Relaxed structures: amorphous Ge27In20Se36Te17

A learned potential made each cell by melting and quenching, and DFT then relaxed it at 0 K.

A cell of the glass, with its volume free (Ge27In20Se36Te17), relaxed in r2SCAN+rVV10:
100
Lattice="14.1221 0 0 0 14.1221 0 0 0 14.1221" pbc="T T T"
Se 2.913 6.393 0.432
Te 5.616 8.699 0.36
Te 11.479 11.83 0.388
In 9.514 13.988 0.406
Te 0.246 9.416 0.644
In 9.118 4.145 0.842
Ge 9.929 9.728 0.801
Se 0.313 13.663 0.78
Se 10.98 2.158 0.903
In 2.911 3.796 0.987
Se 3.68 1.086 1.153
Te 0.094 3.543 1.238
Ge 6.033 6.219 1.361
Se 11.099 5.833 1.513
Ge 3.578 10.746 1.453
Ge 11.8 8.258 1.611
Ge 2.529 13.163 1.786
In 7.558 10.134 2.145
Se 5.561 12.116 2.272
Ge 2.148 8.314 2.423
In 6.381 1.275 2.616
Se 7.91 7.309 2.706
Ge 12.993 11.737 2.766
Se 8.71 13.805 3.02
In 0.074 1.266 3.118
Se 8.081 3.671 3.225
Se 0.275 6.644 3.278
Te 4.112 4.055 3.661
Ge 10.054 1.749 3.8
In 9.859 5.638 3.849
Se 4.563 8.028 3.964
Te 11.472 9.665 3.966
Se 12.217 13.898 4.032
Se 2.025 13.687 4.099
Se 1.2 9.989 4.374
In 1.743 5.141 4.837
Se 7.657 10.415 4.911
In 5.597 12.076 4.91
Se 11.814 4.337 5.053
In 3.201 1.771 5.187
In 6.877 7.684 5.214
Ge 13.658 8.32 5.153
Se 0.662 2.767 5.326
Se 5.72 0.592 5.547
In 9.836 12.356 5.483
In 3.052 8.828 5.864
Se 9.484 7.282 6.009
Se 9.273 1.627 6.199
Te 6.548 4.786 6.318
Ge 10.548 3.523 6.856
Te 3.794 11.316 6.972
Se 2.186 6.615 7.097
Te 13.093 10.874 7.35
In 12.104 14.048 7.262
Ge 8.895 5.392 7.387
Se 0.974 0.056 7.549
Te 3.468 2.896 7.936
Se 5.855 8.271 7.959
In 4.512 5.713 8.095
In 5.719 1.008 8.241
Te 12.316 6.855 8.309
Se 9.432 10.074 8.388
Se 11.921 2.657 8.575
Se 8.101 13.408 8.552
Ge 1.261 12.029 8.685
Ge 14.043 8.851 9.098
Ge 5.129 10.372 9.214
Ge 11.403 11.523 9.436
Ge 1.887 1.231 9.538
Ge 7.584 11.246 9.614
Se 7.399 2.651 9.748
Se 8.668 6.088 9.663
Te 4.024 13.588 9.88
In 10.397 8.173 10.035
In 12.513 4.726 10.133
Ge 6.699 7.634 10.262
Ge 8.163 0.535 10.673
Se 5.023 5.862 10.659
Se 12.49 9.646 10.936
Te 14.048 12.841 11.167
Te 2.057 8.125 11.268
Se 0.664 4.299 11.353
Te 10.684 0.346 11.586
Ge 9.08 11.404 11.683
Se 10.586 4.53 11.934
Ge 4.635 9.102 11.874
In 6.301 3.644 12.046
In 1.21 10.622 12.4
Ge 6.359 14.034 12.393
Se 3.74 3.197 12.467
Te 8.944 8.851 12.536
Ge 11.54 2.557 12.726
Ge 1.182 0.493 12.768
Ge 3.8 0.697 12.782
Ge 13.985 2.629 12.853
Te 3.874 11.545 12.963
Se 7.524 5.554 13.42
Ge 0.752 6.826 13.409
Se 7.631 12.218 13.535
Se 7.295 1.714 13.856

A cell of the glass, with its volume free (Ge27In20Se36Te17), relaxed in r2SCAN+rVV10:
100
Lattice="14.2672 0 0 0 14.2672 0 0 0 14.2672" pbc="T T T"
Ge 6.95 4.241 0.149
Se 13.816 12.316 0.183
Se 3.734 2.597 0.327
In 8.585 12.568 0.57
Se 8.573 5.884 0.72
Se 3.639 11.649 0.741
In 5.819 13.18 0.681
Ge 3.056 8.858 0.753
Ge 1.299 13.911 1
Se 12.685 5.698 1.126
Se 2.559 6.076 1.061
In 13.371 8.238 1.054
Se 13.898 1.787 1.239
Se 7.455 2.213 1.24
Se 11.17 9.672 1.159
Ge 4.71 4.909 1.269
Te 10.575 0.029 1.981
Se 7.5 8.923 2.02
In 12.129 11.929 2.158
Ge 6.166 6.913 2.492
In 10.416 6.424 2.982
Te 0.847 9.034 3.084
Ge 3.898 11.65 3.259
Se 8.694 11.761 3.254
Se 5.087 13.978 3.281
In 8.261 3.393 3.443
Se 4.324 8.29 3.421
Ge 9.668 9.232 3.42
Ge 6.519 10.714 3.427
Se 10.868 3.654 3.577
Se 4.382 4.032 3.608
Te 1.21 13.013 3.599
Ge 1.969 3.093 3.752
Ge 2.916 0.67 3.861
Te 7.543 5.877 4.548
Se 11.905 11.364 4.755
In 3.653 6.262 4.865
Te 13.121 1.288 5.19
Se 7.506 1.713 5.306
In 13.504 9.345 5.265
Se 11.964 7.106 5.477
In 5.825 9.337 5.713
Ge 11.356 3.221 5.963
Se 1.38 6.702 6.093
In 6.612 12.819 6.114
Ge 13.354 5.093 6.233
Ge 3.194 0.858 6.311
Se 2.443 3.199 6.292
Te 8.747 9.386 6.314
Te 3.741 11.15 6.632
In 12.206 13.33 6.559
Ge 9.383 1.71 6.795
Se 5.198 6.944 6.903
Se 9.603 13.572 6.969
In 6.094 3.891 7.089
Ge 10.517 7.807 7.388
Se 5.221 0.852 7.562
Ge 0.284 2.373 7.644
Te 9.267 5.49 7.675
Te 14.161 9.756 7.972
Te 1.512 14.127 8.08
In 2.899 6.671 8.181
Ge 12.701 11.847 8.746
Te 13.338 5.754 8.894
In 4.186 10.154 9.172
Te 8.36 2.142 9.332
Ge 12.147 8.357 9.395
Ge 3.633 1.126 9.541
Se 12.383 1.372 9.598
Te 10.385 10.841 9.588
Se 3.898 4.814 9.737
Ge 10.886 5.13 9.668
Se 6.292 8.559 9.733
Se 7.029 12.417 9.696
Ge 9.321 13.572 9.73
Se 2.372 8.38 10.033
In 1.454 3.372 10.076
Ge 10.676 2.824 10.515
Se 13.962 12.288 10.733
Ge 5.174 13.657 10.7
In 4.454 7 11.191
Te 10.135 6.88 11.413
Ge 13.439 0.251 11.54
Te 3.939 11.547 11.684
Se 1.497 0.887 11.827
In 6.56 10.241 11.754
Se 6.465 4.183 12.137
Ge 4.598 2.514 12.205
Se 0.329 4.704 12.308
Ge 10.912 11.19 12.306
Se 9.934 13.502 12.507
Se 6.082 0.514 12.646
Se 10.533 2.749 12.88
Ge 2.154 6.308 12.853
Te 0.838 8.654 13.106
Se 8.717 10.216 13.215
In 10.832 5.299 13.612
Te 5.342 8.141 13.601
In 1.241 2.734 13.76
In 12.155 0.361 13.908

A cell of the glass, with its volume free (Ge27In20Se36Te17), relaxed in r2SCAN+rVV10:
100
Lattice="14.2419 0 0 0 14.2419 0 0 0 14.2419" pbc="T T T"
In 10.861 11.601 0.042
Se 12.577 13.672 0.105
Se 7.681 9.172 0.22
Se 5.742 0.723 0.44
Se 1.915 0.176 0.547
Se 9.934 2.316 0.485
Te 2.331 6.165 0.667
In 4.605 3.389 0.786
Ge 4.985 6.957 0.793
In 8.48 4.434 0.914
Te 0.513 10.66 1.195
Te 13.544 3.339 1.665
Se 9.966 6.359 1.837
Se 4.362 9.157 1.855
In 1.792 8.277 2.384
Ge 6.568 12.466 2.365
In 12.919 0.666 2.489
In 8.754 8.714 2.589
Se 10.658 10.877 2.561
Te 13.209 7.464 2.936
Ge 12.854 10.035 2.898
Te 3.977 12.326 3.036
Ge 5.501 5.797 3.077
Se 7.224 3.996 3.188
Se 7.194 0.296 3.699
Te 3.081 2.713 3.706
Se 7.582 10.865 3.979
Ge 5.283 9.638 4.238
Se 11.043 14.089 4.239
Se 6.777 7.501 4.254
Te 0.682 14.039 4.279
In 4.595 0.404 4.416
In 9.203 5.618 4.378
Se 11.285 3.902 4.608
Ge 4.419 4.606 5.001
Se 13.425 10.68 5.078
Te 2.739 8.134 5.211
Se 10.037 8.08 5.173
Se 0.41 4.644 5.27
Ge 12.451 8.104 5.752
Ge 12.869 13.047 5.809
In 7.919 13.104 5.803
In 11.007 1.766 6.11
Ge 12.481 5.507 6.13
Ge 2.485 5.673 6.109
In 1.28 2.134 6.196
Ge 6.273 3.257 6.313
Se 7.877 5.188 6.74
Se 5.8 11.816 6.833
Se 3.945 0.877 6.944
Se 8.484 1.354 6.956
Se 9.538 11.529 7.208
In 1.97 9.315 7.636
Te 13.205 1.339 7.819
Se 0.885 11.635 8.044
Te 7.731 8.444 8.284
Ge 4.657 13.286 8.325
Ge 10.995 13.326 8.301
Se 11.695 4.774 8.389
Se 0.62 7.224 8.53
Se 11.615 9.003 8.487
Ge 2.743 5.758 8.599
Ge 5.134 7.422 8.681
Se 1.802 3.469 8.809
Ge 7.607 11.038 8.818
Te 5.553 3.78 8.953
Ge 8.95 0.42 9.17
In 8.349 4.464 9.254
Se 3.933 9.549 9.322
In 13.281 10.581 9.673
In 13.649 3.701 9.861
Se 6.539 13.984 9.869
In 11.706 6.936 10.027
In 2.864 12.111 10.072
Se 9.401 2.358 10.489
Se 11.803 12.561 10.517
Te 1.236 0.192 10.669
Ge 5.775 1.877 10.791
Ge 1.439 7.225 10.909
Se 5.587 6.696 10.989
Ge 7.529 8.327 11.037
In 9.585 10.761 10.963
Te 9.3 6.201 11.339
Ge 3.414 1.431 11.46
Se 13.615 6.013 11.629
Te 0.813 9.815 11.698
Te 12.705 2.136 12.024
In 3.849 8.356 12.496
Se 2.826 3.495 12.566
Te 4.233 11.747 12.605
Ge 7.549 1.906 12.81
Te 11.261 9.127 13.048
Se 8.787 12.661 13.127
Se 6.756 4.279 13.236
Ge 0.558 12.851 13.312
Ge 3.934 14.224 13.371
In 0.749 2.367 13.69
Ge 13.793 8.492 13.776
Ge 11.61 3.947 13.9
Ge 6.858 11.453 14.204

A cell of the glass, with its volume free (Ge27In20Se36Te17), relaxed in r2SCAN+rVV10:
100
Lattice="14.1692 0 0 0 14.1692 0 0 0 14.1692" pbc="T T T"
Ge 1.16 6.443 0.151
Se 2.813 9.464 0.195
Ge 11.467 1.031 0.254
Ge 1.226 0.825 0.374
Se 5.798 0.89 0.499
Ge 10.957 11.479 0.609
Se 3.682 5.984 0.661
Ge 13.506 11.645 1.022
Se 9.317 3.08 1.385
Se 9.311 6.757 1.429
Te 13.387 8.464 1.507
In 7.811 8.965 1.538
In 8.218 0.716 1.642
Te 0.27 4.304 1.574
Se 2.349 13.039 1.554
Se 5.996 11.592 1.824
In 6.948 4.959 2.416
In 4.138 9.865 2.464
Te 9.696 10.64 2.73
In 4.799 13.967 2.808
Se 12.761 1.819 2.977
Ge 11.168 7.865 2.991
Ge 11.016 3.435 3.118
Ge 12.528 5.531 3.148
Se 4.269 2.526 3.21
Se 5.953 8.047 3.187
Ge 11.243 14.146 3.604
Te 13.472 12.635 3.667
In 1.86 3.754 3.941
Se 7.514 14.088 4.015
Te 1.937 9.969 4.169
Se 3.446 5.892 4.349
Ge 6.828 9.906 4.801
Ge 8.162 6.079 5.079
Se 4.075 12.932 5.145
Ge 9.819 2.923 5.229
Se 13.947 5.148 5.183
In 1.282 7.388 5.173
Ge 7.441 1.89 5.438
Se 1.381 1.529 5.51
Ge 5.038 2.762 5.489
Se 8.797 8.436 5.53
Se 12.726 8.474 5.634
In 12.47 11.051 5.75
Te 11.501 1.118 6.166
Ge 3.663 0.795 6.273
Te 10.355 5.217 6.342
Se 9.943 11.679 6.306
Ge 4.242 4.986 6.564
Te 5.279 9.261 6.912
Se 6.61 5.825 7.005
Ge 2.779 10.412 6.982
Ge 0.053 2.877 7.257
Ge 6.485 11.731 7.315
Se 7.334 0.858 7.597
Se 1.97 8.009 7.682
Se 0.013 11.416 7.74
In 9.662 13.875 7.75
In 9.412 9.579 7.866
In 13.578 8.665 8.246
Se 3.239 0.147 8.549
Te 2.304 3.806 8.653
Se 13.244 5.893 8.719
In 7.839 4.526 8.972
Ge 4.849 12.577 9.073
Te 13.343 0.973 9.191
Se 10.155 3.37 9.236
Se 7.455 10.47 9.347
Se 11.305 9.126 9.531
Ge 13.171 12.405 9.791
Te 5.775 2.862 9.985
In 11.046 6.358 9.982
In 1.404 6.234 10.136
Se 8.438 6.857 10.077
Te 3.469 10.661 10.15
Te 10.18 13.561 10.462
Te 4.418 6.867 10.55
In 1.043 2.334 10.716
Se 6.208 13.431 11.05
Ge 9.628 1.997 11.144
Te 0.486 8.808 11.224
In 1.333 12.345 11.231
Ge 8.209 11.822 11.339
Ge 4.855 4.57 11.779
Ge 7.223 1.862 12.119
Te 2.749 0.708 12.15
Se 1.052 4.596 12.272
Se 11.557 2.471 12.409
Se 11.373 6.062 12.58
In 8.784 6.762 12.83
Se 10.542 10.16 12.824
In 12.485 8.425 12.994
In 4.582 7.901 13.165
Se 7.03 8.899 13.186
Te 7.054 4.491 13.286
Ge 3.159 3.822 13.542
In 5.215 12.674 13.536
Ge 2.704 11.81 13.59
Se 13.427 13.673 13.61
Se 9.531 13.428 14

A cell of the glass, with its volume free (Ge27In20Se36Te17), relaxed in r2SCAN+rVV10:
100
Lattice="14.2241 0 0 0 14.2241 0 0 0 14.2241" pbc="T T T"
Ge 5.102 5.452 0.055
Se 3.949 11.04 0.279
In 0.996 3.704 0.414
Te 8.848 4.615 0.537
Ge 8.525 2.008 0.555
In 4.281 1.958 0.862
Te 0.517 9.532 1.103
Se 13.278 5.338 1.311
Se 3.301 6.773 1.324
Ge 12.211 11.605 1.822
Se 13.794 13.52 1.877
Te 6.989 8.245 2
Se 5.324 4.101 2.181
Se 10.036 12.952 2.196
Se 1.991 2.205 2.43
Se 11.718 2.073 2.519
Te 5.901 0.227 2.652
Te 10.568 7.723 2.846
Ge 4.438 8.482 2.77
In 9.104 1.317 3.094
Ge 12.277 4.256 3.259
In 2.328 10.295 3.263
Ge 3.286 3.976 3.521
Se 2.163 12.903 3.65
Ge 13.1 8.29 4.023
Ge 8.48 9.367 3.996
Te 8.286 4.054 4.081
Ge 2.16 6.204 4.262
Ge 10.459 5.537 4.374
Te 12.701 10.98 4.518
In 9.861 11.749 4.524
In 12.985 0.301 4.578
Se 4.617 6.913 4.619
Se 14.029 3.778 4.821
Te 5.915 10.902 4.832
Ge 5.248 0.535 5.174
Se 4.714 2.92 5.253
Se 8.993 0.042 5.448
Se 7.999 7.642 5.688
Ge 3.122 13.579 5.724
Te 1.541 9.404 5.8
In 4.248 9.072 6.25
Se 1.475 0.945 6.582
Ge 8.069 3.268 6.679
Te 12.843 7.595 6.759
Ge 13.858 5.058 6.91
Te 2.262 5.666 6.907
Ge 7.077 0.694 6.975
In 10.272 6.438 6.951
Ge 6.227 12.417 7.048
Se 6.574 5.086 7.329
Te 10.283 10.949 7.324
In 3.03 2.953 7.359
Se 10.384 3.823 7.485
Ge 11.34 13.602 7.62
Ge 7.404 8.55 7.872
Te 3.681 12.116 7.921
Ge 7.859 10.914 8.243
Te 13.729 12.206 8.244
Se 5.169 8.181 8.493
Te 12.906 1.847 9.246
Se 8.855 7.099 9.191
Se 4.544 2.038 9.342
Te 9.302 0.019 9.444
Ge 13.377 4.454 9.405
In 1.358 14.221 9.359
Se 1.887 8.614 9.565
In 5.962 4.295 9.692
Se 1.571 4.015 9.846
In 10.311 2.793 10.003
Ge 3.574 10.201 10.344
Se 12.539 8.582 10.526
Se 8.074 10.739 10.627
In 2.566 6.361 10.694
In 13.537 10.965 10.709
In 9.982 8.881 10.828
Ge 2.579 1.909 11.087
Se 7.923 3.215 11.057
Se 5.098 6.206 11.258
Se 1.757 11.744 11.424
Se 11.118 4.998 11.657
In 9.405 12.918 11.945
Ge 8.62 5.458 12.135
Ge 4.278 9.363 12.716
Se 0.913 6.507 12.79
Te 11.954 12.005 12.835
Se 13.941 2.261 12.854
Se 10.197 1.238 13.134
Se 3.477 0.068 13.211
Se 3.344 3.861 13.345
Se 9.454 8.282 13.29
In 12.467 7.847 13.446
In 6.991 9.264 13.375
Se 6.571 1.44 13.521
Ge 11.499 3.735 13.83
Ge 2.262 8.177 13.86
Se 7.877 11.823 13.898
Ge 1.858 12.393 13.878
In 12.584 0.41 14.101
In 5.687 13.148 14.196

A cell of the glass, with its volume free (Ge27In20Se36Te17), relaxed in r2SCAN+rVV10:
100
Lattice="14.2167 0 0 0 14.2167 0 0 0 14.2167" pbc="T T T"
Se 1.255 10.112 0.313
Se 3.13 13.973 0.52
In 10.124 14.004 0.592
Te 0.417 2.61 0.744
In 6.957 6.827 0.66
Se 1.027 6.659 0.908
Te 6.473 2.788 0.998
In 12.841 11.074 1.142
In 3.22 8.386 1.232
Ge 10.007 10.55 1.489
In 12.291 3.93 1.598
Se 6.197 13.025 2.039
Se 9.282 5.468 2.233
Se 10.688 1.951 2.322
Se 4.603 6.273 2.298
Te 7.97 9.293 2.757
In 2.934 12.666 2.77
Se 9.911 12.654 2.984
Ge 2.907 3.03 3.195
Ge 8.784 3.234 3.19
In 1.399 5.261 3.224
Se 12.931 9.034 3.177
Se 0.315 12.601 3.243
Te 3.936 10.105 3.492
Ge 7.629 11.829 3.554
In 6.51 1.434 3.672
Se 12.983 4.988 3.926
Ge 13.991 10.711 4.611
Ge 4.635 6.384 4.688
In 9.065 6.518 4.795
Ge 11.295 8.211 4.882
Se 1.353 2.111 4.971
Ge 13.048 2.702 5.09
Ge 1.952 9.615 5.126
Te 4.726 3.808 5.248
Te 4.172 13.876 5.17
Te 2.068 7.007 5.554
Ge 6.924 13.346 5.586
Se 10.264 10.254 5.73
Te 9.259 3.816 5.91
Te 6.591 7.582 5.864
In 12.483 11.894 6.532
Te 10.169 13.85 6.512
Ge 2.232 3.806 6.632
Te 13.046 7.412 6.654
Se 0.227 13.747 6.938
Se 2.488 10.241 7.351
Se 6.616 11.719 7.421
In 2.688 12.873 7.358
Te 13.306 3.62 7.761
Se 6.883 1.708 7.905
Ge 10.792 4.584 7.935
Ge 10.676 7.171 8.052
Ge 10.191 9.822 8.22
Ge 8.895 11.999 8.181
Se 2.687 2.161 8.423
In 4.914 8.805 8.555
In 9.474 1.047 8.888
Se 12.323 10.831 8.889
In 0.099 1.151 8.992
In 0.331 8.766 9.129
Se 7.987 7.156 9.352
In 5.98 13.944 9.379
Te 4.544 5.359 9.59
Se 3.638 12.951 9.753
Se 9.714 3.478 9.871
In 6.719 3.47 10.031
Se 12.018 0.473 10.304
Se 8.457 13.207 10.265
Te 11.91 7.217 10.391
Se 6.366 10.472 10.829
In 2.664 3.475 10.861
Se 3.176 8.529 11.049
Te 0.487 11.737 11.125
Ge 9.265 6.078 11.231
Ge 6.862 8.131 11.276
Ge 12.512 4.175 11.44
Se 1.146 1.205 11.463
Se 5.525 1.5 11.484
Ge 10.608 9.45 11.452
Ge 12.087 12.467 11.563
Se 0.637 5.244 11.666
Ge 4.761 6.757 12.022
Ge 4.317 10.348 12.149
Se 7.25 4.872 12.325
Ge 0.231 9.122 12.34
Ge 13.181 1.817 12.403
Se 9.175 1.361 12.814
Se 8.829 8.109 12.776
In 2.467 12.086 13.122
Ge 6.818 0.842 13.424
Se 3.638 3.878 13.367
Se 12.166 9.179 13.365
Te 8.871 11.728 13.534
Se 11.374 5.03 13.568
Ge 1.511 4.681 13.834
Ge 6.26 12.529 13.834
In 8.989 3.75 14.001
Te 12.842 13.745 14.004
Se 5.299 9.366 14.15
